Relaxed crystal structures

Cu2ZnGeTe4 (I-42m), relaxed in PBEsol:
{"group": "I-42m", "cell": {"a": 5.994, "c": 11.843}, "sites": [["Cu", "4d", 0, 0.5, 0.25], ["Zn", "2a", 0, 0, 0], ["Ge", "2b", 0, 0, 0.5], ["Te", "8i", 0.2498, 0.2498, 0.3661]]}
